Relaxed surfaces of ZnSc2Se4 (Fd-3m)

Miller indices refer to the conventional cell with roughly a = 11.0 Å. A slab's termination, or an adsorbate's site, needn't be the most stable one. Unless it was free, the lattice is the bulk crystal's, which may come from another functional.

A (100) slab (16 Sc, 32 Se and 8 Zn atoms), relaxed in r2SCAN+rVV10 with the first 26 atoms held:
56
Lattice="7.7465 0 0 0 15.4931 0 0 0 25.8553" pbc="T T F"
Se 1.871 1.937 11.512
Se 5.876 1.937 11.512
Se 1.871 9.683 11.512
Se 5.876 9.683 11.512
Sc 0 0 11.558
Sc 0 3.873 11.558
Se 1.871 5.81 11.605
Se 5.876 5.81 11.605
Sc 0 7.747 11.558
Sc 0 11.62 11.558
Se 1.871 13.556 11.605
Se 5.876 13.556 11.605
Zn 3.873 1.937 12.928
Zn 3.873 9.683 12.928
Se 0 3.939 14.25
Se 3.873 3.939 14.344
Sc 1.937 5.81 14.297
Sc 5.81 5.81 14.297
Se 0 7.681 14.25
Se 3.873 7.681 14.344
Se 0 11.686 14.25
Se 3.873 11.686 14.344
Sc 1.937 13.556 14.297
Sc 5.81 13.556 14.297
Se 0 15.427 14.25
Se 3.873 15.427 14.344
Se 3.873 3.88 8.545
Se 3.873 7.74 8.545
Se 3.873 0.126 8.619
Se 3.873 11.493 8.619
Se 0 0.299 8.739
Se 0 11.321 8.739
Se 0 3.696 8.863
Se 0 7.924 8.863
Zn 0 13.556 8.862
Sc 2.075 2.072 8.964
Sc 5.671 2.072 8.964
Sc 2.075 9.548 8.964
Sc 5.671 9.548 8.964
Zn 3.873 13.556 9.928
Zn 3.873 5.81 10.08
Zn 0 2.131 15.915
Zn 0 9.489 15.915
Zn 0 13.556 16.804
Sc 3.873 0.342 16.884
Sc 3.873 3.966 16.907
Sc 3.873 7.654 16.907
Sc 3.873 11.278 16.884
Se 2.016 5.81 16.981
Se 5.73 5.81 16.981
Se 2.248 13.556 17.112
Se 5.499 13.556 17.112
Se 2.001 2.006 17.299
Se 5.746 2.006 17.299
Se 2.001 9.614 17.299
Se 5.746 9.614 17.299

A (111) slab (16 Sc, 32 Se and 8 Zn atoms), relaxed in r2SCAN+rVV10:
56
Lattice="7.7465 0 0 0 13.4174 0 0 0 27.55" pbc="T T F"
Sc 5.81 3.272 7.944
Se 1.937 8.052 8.792
Se 0.183 11.148 8.873
Se 3.69 11.148 8.873
Se 3.903 4.395 9.037
Se 7.717 4.395 9.037
Se 5.81 1.109 9.094
Se 5.81 7.784 9.086
Se 1.937 1.166 9.183
Zn 1.937 5.815 9.186
Zn 5.81 11.926 9.278
Sc 0.002 8.985 10.426
Sc 3.871 8.985 10.426
Sc 1.937 12.283 10.519
Sc 0.08 2.137 10.739
Sc 3.794 2.137 10.739
Sc 5.81 5.724 10.663
Se 1.937 10.045 12.019
Se 5.81 3.373 12.075
Se 3.892 6.776 12.122
Se 7.728 6.776 12.122
Se 5.81 10.028 12.088
Se 1.937 3.291 12.245
Se 0.062 13.398 12.23
Se 3.811 13.398 12.23
Zn 1.937 5.625 13.072
Zn 5.81 12.253 13.126
Sc 5.81 7.908 13.692
Sc 1.937 1.037 13.858
Zn 1.937 10.109 14.424
Zn 5.81 3.32 14.478
Se 5.81 5.653 15.305
Se 3.935 8.965 15.32
Se 7.684 8.965 15.32
Se 0.018 2.169 15.428
Se 3.855 2.169 15.428
Se 1.937 5.572 15.476
Se 1.937 12.334 15.462
Se 5.81 12.318 15.531
Sc 3.953 6.808 16.811
Sc 7.667 6.808 16.811
Sc 1.937 3.221 16.887
Sc 5.81 10.079 17.031
Sc 3.875 13.377 17.124
Sc 7.744 13.377 17.124
Zn 1.937 10.436 18.272
Zn 5.81 3.129 18.364
Se 5.81 7.779 18.367
Se 1.937 1.161 18.464
Se 0.03 4.55 18.513
Se 3.844 4.55 18.513
Se 1.937 7.836 18.456
Se 4.056 11.214 18.677
Se 7.564 11.214 18.677
Se 5.81 0.893 18.758
Sc 1.937 5.673 19.606

A (100) slab (8 Sc, 16 Se and 4 Zn atoms), relaxed in r2SCAN+rVV10 with the first 14 atoms held:
28
Lattice="7.7465 0 0 0 7.7465 0 0 0 24.5325" pbc="T T F"
Sc 5.81 1.937 10.235
Se 3.939 3.873 10.189
Se 7.681 3.873 10.189
Sc 5.81 5.81 10.235
Se 3.939 0 10.282
Se 7.681 0 10.282
Zn 1.937 3.873 11.605
Se 5.81 1.871 12.928
Se 5.81 5.876 12.928
Sc 0 0 12.974
Sc 3.873 0 12.974
Se 1.937 1.871 13.021
Se 1.937 5.876 13.021
Zn 5.81 3.873 14.344
Se 1.937 2.07 7.295
Se 1.937 5.677 7.295
Se 5.81 2.034 7.626
Sc 0.006 3.873 7.613
Sc 3.867 3.873 7.613
Se 5.81 5.713 7.626
Zn 1.937 0 8.516
Zn 5.81 0 15.233
Sc 1.937 2.137 15.536
Sc 1.937 5.609 15.536
Se 0.264 0 15.882
Se 3.61 0 15.882
Se 0.031 3.873 15.897
Se 3.842 3.873 15.897

A (311) slab (16 Sc, 32 Se and 8 Zn atoms), relaxed in r2SCAN+rVV10 with the first 19 atoms held:
56
Lattice="7.7465 0 0 -3.8733 12.8462 0 0 0 28.1125" pbc="T T F"
Zn 5.81 0.584 12.034
Se -1.937 11.055 12.377
Se 0.066 4.651 12.489
Se 3.807 4.651 12.489
Se 1.937 11.015 12.461
Sc 1.937 6.423 13.273
Se 1.937 1.831 14.084
Se 0.066 8.195 14.056
Se 3.807 8.195 14.056
Se 5.81 1.791 14.169
Zn -1.937 12.262 14.511
Sc 0 3.504 14.924
Sc 3.873 3.504 14.924
Sc 1.937 9.927 14.924
Zn -1.937 7.591 15.337
Se 1.937 5.216 15.68
Se 5.81 5.176 15.764
Se 0.066 11.658 15.792
Se 3.807 11.658 15.792
Se 4.007 7.152 7.17
Se 5.813 0.812 7.27
Se 1.939 0.741 7.616
Sc 3.931 2.249 8.505
Sc -0.039 2.259 8.504
Sc -2.336 8.697 8.504
Zn 1.747 11.65 8.451
Se 5.828 4.067 8.915
Zn 2.794 6.328 8.974
Se -0.191 10.327 9.016
Se 1.984 4.034 9.101
Se 3.8 10.567 9.215
Sc -1.943 12.26 9.892
Se 3.795 1.113 10.82
Se 0.089 1.15 10.826
Se -1.977 7.611 10.802
Se 1.932 7.632 10.85
Zn 5.821 5.057 11.1
Sc -0.021 9.329 11.635
Sc 1.943 2.963 11.666
Sc 3.848 9.346 11.713
Sc 5.755 0.54 16.673
Se -0.108 2.364 17.347
Se 3.949 2.418 17.406
Se 2.027 8.823 17.412
Se -1.922 8.871 17.372
Zn 1.918 1.247 18.022
Zn 2.133 6.394 17.955
Sc 5.845 4.238 18.182
Sc 3.902 10.665 18.159
Sc 0.03 10.483 18.454
Se 1.991 12.201 18.999
Se 0.153 5.533 19.148
Se 4.121 5.84 19.303
Se -1.945 12.139 19.256
Sc -1.516 7.433 19.49
Se -0.376 9.274 20.672

A (310) slab (24 Sc, 48 Se and 12 Zn atoms), relaxed in r2SCAN+rVV10 with the first 28 atoms held:
84
Lattice="10.9553 0 0 0 17.3218 0 0 0 24.5154" pbc="T T F"
Se 10.909 0.837 10.914
Se 5.524 9.498 10.914
Se 5.524 0.896 11.032
Sc 8.216 0.866 10.973
Zn 9.586 5.197 10.973
Sc 8.216 9.527 10.973
Se 10.909 9.556 11.032
Zn 6.847 13.857 10.973
Se 2.785 3.523 11.81
Sc 5.478 3.464 11.839
Sc 0 12.125 11.839
Se 2.692 12.184 11.81
Se 8.17 3.405 11.869
Se 8.263 12.066 11.869
Se 5.431 6.033 12.647
Se 0.047 14.694 12.647
Zn 1.369 1.732 12.705
Sc 2.739 6.063 12.705
Zn 4.108 10.393 12.705
Sc 2.739 14.724 12.705
Se 0.047 6.092 12.764
Se 5.431 14.753 12.764
Se 8.17 0.059 13.542
Se 8.263 8.72 13.542
Sc 5.478 0 13.572
Se 2.692 8.602 13.601
Sc 0 8.661 13.572
Se 2.785 17.263 13.601
Se 5.526 -0.001 7.236
Se 10.907 8.66 7.236
Se 5.777 7.958 7.49
Se 10.656 16.619 7.49
Sc 8.34 8.181 7.784
Sc 8.093 16.842 7.784
Se 2.596 1.894 8.163
Se 2.881 10.555 8.163
Zn 5.916 2.063 8.432
Zn 10.517 10.723 8.432
Sc 0.057 1.769 8.543
Se 8.361 1.972 8.469
Sc 5.421 10.43 8.543
Se 8.072 10.633 8.469
Se 10.947 4.397 9.032
Se 5.486 13.058 9.032
Zn 3.949 0.05 9.131
Zn 1.528 8.711 9.131
Se 5.285 4.288 9.158
Se 0.192 12.949 9.158
Sc 2.561 4.222 9.351
Sc 2.916 12.882 9.351
Sc 5.486 6.912 10
Se 8.198 6.994 10.042
Sc 10.947 15.573 10
Se 8.235 15.654 10.042
Se 2.79 6.848 10.052
Se 2.687 15.509 10.052
Se 5.458 2.577 14.38
Se 10.912 2.69 14.418
Se 0.02 11.238 14.38
Se 5.521 11.351 14.418
Zn 6.923 6.86 14.517
Zn 9.51 15.521 14.517
Sc 8.204 2.617 14.707
Sc 8.229 11.278 14.707
Sc 10.799 5.34 15.2
Sc 5.634 14.001 15.2
Se 2.565 5.185 15.323
Se 2.912 13.845 15.323
Se 8.255 5.129 15.5
Se 8.177 13.79 15.5
Zn 3.503 2.987 15.727
Zn 1.975 11.648 15.727
Se 0.103 7.771 16.088
Sc 2.728 7.814 16.066
Se 5.375 16.431 16.088
Sc 2.75 16.475 16.066
Se 5.329 7.437 16.292
Se 0.149 16.097 16.292
Sc 10.903 1.278 16.602
Sc 5.529 9.939 16.602
Se 8.549 1.84 17.101
Se 7.884 10.501 17.101
Se 2.517 1.531 17.295
Se 2.96 10.192 17.295
